Relaxed structures from a DFT study of the reaction B2H6(g) → BH3* + BH3(g) (dissociative adsorption) at two neighbouring top atoms (bare Si and bare Si) on otherwise H-covered Si(111)

They can include metastable forms and reference structures, such as a clean host or a free molecule. Learned potentials proposed many of the starting structures, and made any amorphous part.

A slab (B2H22Si72), relaxed in r2SCAN+rVV10 with the first 27 atoms held:
96
Lattice="11.5311 0 0 -5.7655 9.9862 0 0 0 30" pbc="T T F"
H 0 0 6
H 3.844 0 6
H 7.687 0 6
H -1.922 3.329 6
H 1.922 3.329 6
H 5.765 3.329 6
H -3.844 6.657 6
H 0 6.657 6
H 3.844 6.657 6
Si 0 0 7.49
Si 3.844 0 7.49
Si 7.687 0 7.49
Si -1.922 3.329 7.49
Si 1.922 3.329 7.49
Si 5.765 3.329 7.49
Si -3.844 6.657 7.49
Si 0 6.657 7.49
Si 3.844 6.657 7.49
Si 0 2.219 8.275
Si 3.844 2.219 8.275
Si 7.687 2.219 8.275
Si -1.922 5.548 8.275
Si 1.922 5.548 8.275
Si 5.766 5.548 8.275
Si -3.844 8.877 8.275
Si 0 8.877 8.275
Si 3.844 8.877 8.275
Si 0 2.22 10.626
Si 3.844 2.219 10.626
Si 7.688 2.218 10.624
Si -1.921 5.548 10.625
Si 1.922 5.548 10.627
Si 5.765 5.546 10.621
Si -3.842 8.878 10.621
Si 0.002 8.877 10.624
Si 3.844 8.876 10.624
Si 1.923 1.109 11.411
Si 5.767 1.109 11.412
Si 9.611 1.109 11.413
Si 0.001 4.438 11.416
Si 3.844 4.438 11.412
Si 7.687 4.437 11.406
Si -1.921 7.768 11.406
Si 1.924 7.766 11.414
Si 5.769 7.765 11.398
Si 5.774 7.762 13.746
Si 1.922 1.108 13.766
Si 5.768 1.109 13.765
Si 9.612 1.108 13.768
Si -0.004 4.442 13.774
Si 3.846 4.44 13.767
Si 7.683 4.438 13.757
Si -1.922 7.771 13.757
Si 1.925 7.765 13.769
Si 1.92 3.331 14.548
Si 9.603 3.329 14.548
Si -3.839 6.656 14.542
Si -0.003 6.663 14.55
Si 3.855 6.66 14.544
Si 5.769 9.976 14.541
Si 3.846 0 14.551
Si 5.767 3.327 14.552
Si 1.925 9.985 14.553
Si -1.921 3.327 16.906
Si 1.938 3.322 16.914
Si 5.773 3.325 16.904
Si -3.832 6.651 16.893
Si 0.004 6.657 16.907
Si 3.867 6.66 16.901
Si -1.914 9.982 16.903
Si 1.928 9.983 16.905
Si 5.775 9.963 16.899
Si 0.008 2.202 17.562
Si 1.941 5.551 17.576
Si 3.858 2.211 17.677
Si 7.693 2.213 17.672
Si -1.914 5.544 17.671
Si 5.781 5.543 17.667
Si -3.83 8.866 17.666
Si 0.008 8.875 17.672
Si 3.848 8.874 17.673
H 3.856 2.213 19.171
H 7.69 2.215 19.167
H 5.785 5.548 19.162
H -1.934 5.554 19.164
H -3.835 8.862 19.161
H 0.005 8.878 19.167
H 3.853 8.874 19.167
H 0.847 3.933 19.681
H -0.871 3.209 20.538
B 0.316 3.197 20.637
H 0.576 5.749 20.591
B 1.191 4.733 20.67
H 0.931 2.185 20.755
H 2.372 4.716 20.807
H 0.652 4.002 21.628

A slab (BH19Si72), relaxed in r2SCAN+rVV10 with the first 27 atoms held:
92
Lattice="11.5311 0 0 -5.7655 9.9862 0 0 0 30" pbc="T T F"
H 0 0 6
H 3.844 0 6
H 7.687 0 6
H -1.922 3.329 6
H 1.922 3.329 6
H 5.765 3.329 6
H -3.844 6.657 6
H 0 6.657 6
H 3.844 6.657 6
Si 0 0 7.49
Si 3.844 0 7.49
Si 7.687 0 7.49
Si -1.922 3.329 7.49
Si 1.922 3.329 7.49
Si 5.765 3.329 7.49
Si -3.844 6.657 7.49
Si 0 6.657 7.49
Si 3.844 6.657 7.49
Si 0 2.219 8.275
Si 3.844 2.219 8.275
Si 7.687 2.219 8.275
Si -1.922 5.548 8.275
Si 1.922 5.548 8.275
Si 5.766 5.548 8.275
Si -3.844 8.877 8.275
Si 0 8.877 8.275
Si 3.844 8.877 8.275
Si 0.001 2.22 10.625
Si 3.846 2.22 10.625
Si 7.687 2.219 10.623
Si -1.922 5.549 10.623
Si 5.764 5.548 10.627
Si 1.923 5.55 10.624
Si -3.843 8.873 10.621
Si 0.002 8.876 10.624
Si 3.843 8.875 10.624
Si 1.924 1.105 11.401
Si 5.767 1.109 11.411
Si 9.61 1.109 11.406
Si 0.001 4.44 11.407
Si 3.841 4.437 11.416
Si 7.69 4.437 11.41
Si -1.92 7.767 11.409
Si 1.923 7.767 11.414
Si 5.766 7.769 11.412
Si 1.932 1.102 13.753
Si 5.769 1.112 13.763
Si 9.603 1.105 13.762
Si 3.849 4.447 13.774
Si 7.674 4.446 13.764
Si 0.004 4.454 13.76
Si 5.759 7.746 13.767
Si -1.915 7.762 13.758
Si 1.926 7.76 13.766
Si -1.917 3.331 14.522
Si 1.913 3.318 14.527
Si -5.761 9.984 14.52
Si -1.913 9.979 14.543
Si 5.764 3.327 14.564
Si -3.837 6.662 14.554
Si 0.004 6.665 14.567
Si 3.839 6.658 14.586
Si 1.92 9.979 14.552
Si 5.77 3.342 16.918
Si 1.998 3.433 16.907
Si 9.578 3.368 16.904
Si 0.067 6.633 16.913
Si 3.8 6.63 16.939
Si 7.691 6.646 16.904
Si 5.773 9.937 16.903
Si -1.897 9.984 16.89
Si 1.921 9.978 16.902
Si 0.049 2.246 17.215
Si 3.856 2.205 17.667
Si 7.684 2.204 17.666
Si -1.888 5.587 17.672
Si 5.758 5.564 17.682
Si -3.806 8.869 17.657
Si 0.008 8.855 17.668
Si 3.83 8.861 17.674
Si 1.918 5.564 17.887
H 3.842 2.2 19.158
H 7.711 2.221 19.159
H -1.932 5.543 19.161
H 5.793 5.553 19.174
H -3.835 8.881 19.151
H 0 8.886 19.16
H 3.861 8.902 19.166
H 0.751 4.507 19.842
B 1.75 5.217 19.866
H 2.745 4.617 20.204
H 1.588 6.281 20.418

A slab (BH19Si72), relaxed in r2SCAN+rVV10 with the first 27 atoms held:
92
Lattice="11.5311 0 0 -5.7655 9.9862 0 0 0 30" pbc="T T F"
H 0 0 6
H 3.844 0 6
H 7.687 0 6
H -1.922 3.329 6
H 1.922 3.329 6
H 5.765 3.329 6
H -3.844 6.657 6
H 0 6.657 6
H 3.844 6.657 6
Si 0 0 7.49
Si 3.844 0 7.49
Si 7.687 0 7.49
Si -1.922 3.329 7.49
Si 1.922 3.329 7.49
Si 5.765 3.329 7.49
Si -3.844 6.657 7.49
Si 0 6.657 7.49
Si 3.844 6.657 7.49
Si 0 2.219 8.275
Si 3.844 2.219 8.275
Si 7.687 2.219 8.275
Si -1.922 5.548 8.275
Si 1.922 5.548 8.275
Si 5.766 5.548 8.275
Si -3.844 8.877 8.275
Si 0 8.877 8.275
Si 3.844 8.877 8.275
Si 0 2.219 10.624
Si 3.845 2.219 10.624
Si 7.688 2.219 10.624
Si -1.921 5.547 10.625
Si 1.922 5.547 10.625
Si 5.766 5.547 10.625
Si -3.843 8.878 10.624
Si 0.001 8.876 10.624
Si 3.844 8.876 10.624
Si 1.923 1.112 11.412
Si 5.767 1.109 11.41
Si 9.61 1.109 11.41
Si 0.001 4.437 11.411
Si 3.844 4.437 11.411
Si 7.689 4.437 11.411
Si -1.922 7.767 11.407
Si 1.923 7.766 11.41
Si 5.767 7.767 11.407
Si 1.923 1.112 13.767
Si 5.767 1.108 13.763
Si 9.61 1.108 13.763
Si 0 4.438 13.765
Si 3.846 4.438 13.765
Si 7.688 4.436 13.765
Si -1.922 7.766 13.759
Si 1.923 7.765 13.763
Si 5.769 7.766 13.759
Si -3.842 6.656 14.547
Si -0.002 6.658 14.547
Si 3.849 6.658 14.547
Si -5.764 9.984 14.546
Si -1.92 9.984 14.547
Si 1.923 9.983 14.549
Si -1.921 3.326 14.552
Si 1.923 3.333 14.556
Si 5.767 3.326 14.553
Si 1.924 3.333 16.915
Si 5.769 3.324 16.907
Si 9.608 3.323 16.905
Si -0.006 6.647 16.896
Si 3.854 6.649 16.895
Si -3.842 6.654 16.898
Si -5.763 9.983 16.896
Si -1.921 9.982 16.897
Si 1.924 9.977 16.901
Si 0 2.213 17.666
Si 3.848 2.212 17.668
Si 7.689 2.208 17.666
Si -1.924 5.541 17.667
Si 5.772 5.542 17.668
Si 1.925 5.582 17.692
Si -3.841 8.873 17.66
Si -0.001 8.867 17.658
Si 3.85 8.868 17.658
H -0.01 2.195 19.161
H 3.858 2.193 19.163
H 7.691 2.209 19.162
H -1.93 5.547 19.162
H 5.78 5.549 19.162
H -3.841 8.874 19.156
H 0.001 8.862 19.155
H 3.848 8.863 19.154
B 1.936 5.032 19.589
H 0.912 4.785 20.152
H 2.967 4.823 20.154

A slab (BH19Si72), relaxed in r2SCAN+rVV10 with the first 27 atoms held:
92
Lattice="11.5311 0 0 -5.7655 9.9862 0 0 0 30" pbc="T T F"
H 0 0 6
H 3.844 0 6
H 7.687 0 6
H -1.922 3.329 6
H 1.922 3.329 6
H 5.765 3.329 6
H -3.844 6.657 6
H 0 6.657 6
H 3.844 6.657 6
Si 0 0 7.49
Si 3.844 0 7.49
Si 7.687 0 7.49
Si -1.922 3.329 7.49
Si 1.922 3.329 7.49
Si 5.765 3.329 7.49
Si -3.844 6.657 7.49
Si 0 6.657 7.49
Si 3.844 6.657 7.49
Si 0 2.219 8.275
Si 3.844 2.219 8.275
Si 7.687 2.219 8.275
Si -1.922 5.548 8.275
Si 1.922 5.548 8.275
Si 5.766 5.548 8.275
Si -3.844 8.877 8.275
Si 0 8.877 8.275
Si 3.844 8.877 8.275
Si 0.001 2.219 10.625
Si 3.846 2.22 10.625
Si 7.687 2.219 10.624
Si -1.922 5.549 10.622
Si 5.766 5.549 10.627
Si 1.923 5.55 10.624
Si -3.844 8.871 10.621
Si 0.002 8.876 10.625
Si 3.843 8.875 10.624
Si 1.924 1.103 11.399
Si 5.768 1.109 11.411
Si 9.61 1.109 11.408
Si 0 4.44 11.405
Si 3.843 4.439 11.414
Si 7.691 4.437 11.41
Si -1.921 7.767 11.407
Si 1.924 7.767 11.415
Si 5.764 7.769 11.416
Si 1.932 1.097 13.749
Si 5.77 1.112 13.762
Si 9.604 1.107 13.764
Si 3.852 4.45 13.77
Si 7.677 4.446 13.765
Si 0.004 4.452 13.758
Si 5.755 7.748 13.774
Si -1.917 7.762 13.757
Si 1.926 7.76 13.767
Si 0.004 0.001 14.528
Si -1.915 3.332 14.527
Si 1.919 3.315 14.511
Si -1.913 9.978 14.542
Si 5.766 3.327 14.562
Si -3.839 6.662 14.554
Si 0.002 6.665 14.562
Si 3.835 6.656 14.596
Si 1.92 9.98 14.553
Si 5.771 3.342 16.916
Si 2.004 3.425 16.879
Si 9.579 3.37 16.91
Si 0.061 6.633 16.907
Si 7.688 6.649 16.904
Si 5.773 9.947 16.914
Si -1.897 9.983 16.889
Si 1.921 9.98 16.903
Si 3.794 6.63 16.956
Si 0.053 2.257 17.242
Si 3.856 2.205 17.661
Si 7.684 2.206 17.669
Si -1.892 5.59 17.675
Si 5.758 5.563 17.684
Si -3.808 8.871 17.66
Si 0.008 8.854 17.666
Si 3.831 8.865 17.679
Si 1.904 5.543 17.87
H 3.834 2.204 19.151
H 7.707 2.223 19.161
H 5.798 5.545 19.177
H -1.934 5.552 19.164
H -3.83 8.88 19.153
H 0.001 8.881 19.159
H 3.855 8.912 19.172
H 0.638 4.301 19.582
B 1.593 5.051 19.809
H 2.562 4.447 20.208
H 1.303 6.04 20.437
